Relaxed structures from a DFT study of Ag substituting for Si at the Σ11 (113)[1-10] symmetric tilt grain boundary in fluorite CoSi2

They can include metastable forms and reference structures, such as a clean host or a free molecule. Learned potentials proposed many of the starting structures, and made any amorphous part.

A bicrystal and its third vector (AgCo60Si119), relaxed in r2SCAN:
180
Lattice="9.3966 6.233 0.0029 -5.638 6.233 0.0022 0.0012 0.0094 24.2291" pbc="T T T"
Si -1.759 3.029 0.032
Si 1.755 2.998 0.037
Si 3.639 9.232 0.037
Si 0.131 9.263 0.04
Si -3.774 4.72 1.1
Si 3.746 4.719 1.105
Si 0.014 4.785 1.131
Si 1.893 11.017 1.136
Si -1.888 6.444 1.383
Si 5.63 6.444 1.384
Si 0.009 0.154 1.484
Si 1.892 6.387 1.49
Co -1.873 4.112 2.026
Co 5.647 4.113 2.034
Co 1.872 4.046 2.054
Co 3.75 10.279 2.053
Si 1.88 1.769 2.291
Si 0 8.035 2.29
Si 3.766 8.001 2.291
Si 7.515 8.035 2.286
Si -0.012 3.493 3.287
Si 3.772 3.494 3.279
Si 1.87 9.728 3.296
Si 5.648 9.724 3.278
Co -0.006 1.215 3.477
Co -1.876 7.445 3.452
Co 1.881 7.448 3.482
Co 5.646 7.443 3.456
Si -1.881 5.203 4.049
Si 1.879 5.196 4.05
Si 3.755 11.43 4.047
Si 5.64 5.203 4.059
Si -3.753 6.88 4.722
Si -0.002 6.893 4.742
Si 3.768 6.883 4.729
Si 7.513 6.893 4.752
Co -3.761 4.63 5.25
Co -0.003 4.638 5.254
Co 3.761 4.635 5.256
Co 1.881 10.873 5.271
Si -0.011 2.332 5.547
Si -1.876 8.56 5.544
Si 1.881 8.565 5.551
Si 5.644 8.557 5.552
Si -1.881 4.06 6.437
Si 1.879 4.057 6.432
Si 3.76 10.294 6.439
Si 5.637 4.067 6.452
Co 1.87 1.744 6.716
Co 3.759 7.983 6.733
Co 0.007 7.997 6.751
Co 7.518 7.996 6.775
Si -3.771 5.735 7.247
Si 0.015 5.742 7.245
Si 3.746 5.739 7.262
Si 7.521 5.742 7.266
Si -1.881 7.414 7.91
Si 0.006 1.193 7.962
Si 1.881 7.434 7.966
Si 5.63 7.435 7.969
Co -1.875 5.187 8.49
Co 1.877 5.182 8.51
Co 5.625 5.2 8.513
Co 3.757 11.415 8.533
Si -1.874 2.902 8.744
Si 1.877 2.856 8.668
Si -0.009 9.136 8.736
Si 3.76 9.101 8.676
Si -3.679 4.624 9.695
Si -0.072 4.618 9.676
Si 1.793 10.885 9.705
Si 3.848 4.575 9.762
Co -1.899 8.444 9.902
Co 0.027 2.33 10.011
Co 1.896 8.608 10.001
Co 5.626 8.566 10.008
Si -0.007 0.076 10.513
Si 1.871 6.313 10.489
Si -1.869 6.159 10.585
Si 5.645 6.207 10.597
Co 1.846 4 10.726
Co 3.75 10.247 10.787
Si 3.76 7.862 10.929
Si 1.919 1.599 10.988
Si 0 7.922 10.957
Si 7.52 7.968 10.98
Co -3.831 5.586 12.035
Co 0.092 5.621 11.992
Co 7.585 5.668 12.029
Co 3.686 5.863 11.953
Si 0.132 3.239 12.136
Si 1.972 9.505 12.144
Si 5.524 9.466 12.135
Ag 3.964 3.314 12.254
Si 0.008 7.691 13.242
Si 3.748 7.756 13.25
Si 7.523 7.771 13.222
Si 1.891 1.44 13.272
Si -1.857 5.931 13.307
Si 5.617 6.059 13.512
Si 1.921 6.077 13.568
Si 3.74 12.338 13.584
Co 0.014 2.21 14.171
Co 5.638 8.421 14.158
Co 1.88 8.456 14.169
Si -3.775 4.486 14.382
Si 0.017 4.489 14.377
Co -1.87 8.009 14.382
Si 1.861 10.734 14.404
Si 3.764 4.25 14.519
Si 1.891 2.713 15.448
Si -1.881 2.834 15.376
Si 0.012 8.948 15.446
Si 3.761 8.999 15.42
Co -1.881 5.187 15.484
Co 1.902 5.013 15.588
Co 5.621 5.02 15.59
Co 3.749 11.287 15.599
Si -0.003 1.077 16.182
Si 1.892 7.287 16.174
Si 5.636 7.285 16.158
Si -1.877 7.288 16.422
Si 0.032 5.603 16.846
Si -3.781 5.604 16.875
Si 3.767 5.597 16.883
Si 7.501 5.632 16.855
Co 0.032 7.848 17.449
Co 3.768 7.854 17.387
Co 7.509 7.913 17.355
Co 1.855 1.623 17.456
Si 1.884 3.933 17.699
Si 5.645 3.931 17.696
Si -1.885 3.98 17.652
Si 3.762 10.169 17.682
Si -0.025 2.217 18.583
Si -1.873 8.446 18.638
Si 1.909 8.445 18.589
Si 5.636 8.435 18.575
Co -3.754 4.501 18.891
Co -0.007 4.526 18.854
Co 3.763 4.502 18.91
Co 1.888 10.76 18.864
Si -3.771 6.751 19.431
Si 0.018 6.76 19.433
Si 3.759 6.76 19.392
Si 7.522 6.771 19.361
Si -1.874 5.071 20.097
Si 1.875 5.072 20.093
Si 5.651 5.075 20.094
Si 3.755 11.309 20.092
Co 5.648 7.312 20.641
Co -0.011 1.092 20.653
Co -1.877 7.308 20.672
Co 1.892 7.321 20.664
Si -0.01 3.412 20.814
Si 1.879 9.642 20.819
Si 3.769 3.374 20.897
Si 5.646 9.604 20.875
Si 1.948 1.643 21.834
Si 3.839 7.877 21.824
Si 7.438 7.901 21.842
Si -0.072 7.898 21.855
Co 1.851 3.929 22.14
Co 3.732 10.161 22.139
Co -1.852 3.979 22.154
Co 5.669 3.981 22.155
Si 1.91 6.207 22.639
Si 3.778 12.439 22.634
Si 5.632 6.348 22.748
Si -1.888 6.348 22.772
Co -0.004 2.25 22.915
Co 1.884 8.485 22.923
Si -3.764 4.546 23.095
Si 3.756 4.55 23.103
Si 0.002 4.713 23.096
Si 1.883 10.946 23.1
Co -3.833 6.845 24.154
Co 3.691 6.847 24.155
Co 0.067 6.908 24.203
Co 7.577 6.907 24.203

A bicrystal and its third vector (AgCo30Si59), relaxed in r2SCAN:
90
Lattice="7.5173 0 0.0006 1.8793 6.233 -0.0036 0.002 -0.0145 24.2981" pbc="T T T"
Si 1.76 2.989 0.047
Si 5.761 3.021 0.046
Si 3.744 4.71 1.114
Si 7.529 4.775 1.145
Si 3.748 0.202 1.393
Si 7.527 0.145 1.495
Co 5.644 4.102 2.042
Co 1.87 4.038 2.063
Si 1.881 1.76 2.301
Si 5.636 1.793 2.297
Si 3.768 3.486 3.293
Si 7.506 3.486 3.302
Co 3.762 1.203 3.462
Co 7.514 1.205 3.487
Si 1.876 5.188 4.06
Si 5.637 5.195 4.068
Si 1.884 0.64 4.735
Si 5.634 0.65 4.755
Co 3.756 4.627 5.27
Co 7.516 4.63 5.273
Si 3.764 2.318 5.558
Si 7.514 2.323 5.556
Si 1.878 4.05 6.447
Si 5.635 4.053 6.456
Co 1.872 1.736 6.734
Co 5.648 1.751 6.768
Si 3.743 5.723 7.281
Si 7.529 5.732 7.269
Si 3.754 1.178 7.933
Si 7.52 1.188 7.986
Co 1.869 5.172 8.543
Co 5.638 5.183 8.509
Si 1.863 2.851 8.681
Si 5.644 2.894 8.748
Si 7.432 4.625 9.714
Si 3.845 4.59 9.759
Co 3.746 2.255 9.904
Co 7.526 2.347 10.03
Si 7.512 0.082 10.52
Si 5.646 6.196 10.584
Co 1.846 3.986 10.756
Si 1.92 1.648 10.974
Si 5.626 1.688 10.992
Co 3.684 5.838 11.924
Co 7.6 5.604 12.035
Si 7.643 3.228 12.179
Ag 3.962 3.31 12.288
Si 1.899 1.44 13.316
Si 5.637 1.425 13.283
Si 5.627 5.897 13.391
Si 1.918 6.04 13.594
Co 7.528 2.179 14.214
Co 3.772 1.811 14.432
Si 7.52 4.453 14.431
Si 3.759 4.215 14.582
Si 1.881 2.667 15.509
Si 5.67 2.708 15.49
Co 1.897 4.977 15.635
Co 5.633 5.065 15.59
Si 7.527 1.01 16.233
Si 3.764 0.988 16.444
Si 7.545 5.558 16.92
Si 3.749 5.54 16.954
Co 1.865 1.562 17.51
Co 5.669 1.597 17.487
Si 5.645 3.905 17.749
Si 1.882 3.878 17.76
Si 3.764 2.154 18.691
Si 7.525 2.157 18.677
Co 7.523 4.471 18.933
Co 3.764 4.445 18.972
Si 1.872 0.464 19.496
Si 5.656 0.476 19.475
Si 1.879 5.017 20.168
Si 5.65 5.016 20.172
Co 3.767 1.02 20.734
Co 7.519 1.032 20.746
Si 7.512 3.357 20.894
Si 3.77 3.317 20.962
Si 1.958 1.586 21.911
Si 5.563 1.608 21.926
Co 1.853 3.871 22.217
Co 5.668 3.922 22.233
Si 1.905 6.148 22.72
Si 3.754 0.057 22.836
Co 7.519 2.195 23
Si 3.758 4.489 23.178
Si 7.521 4.653 23.177
Co 1.812 0.554 24.229
Co 5.703 0.615 24.279
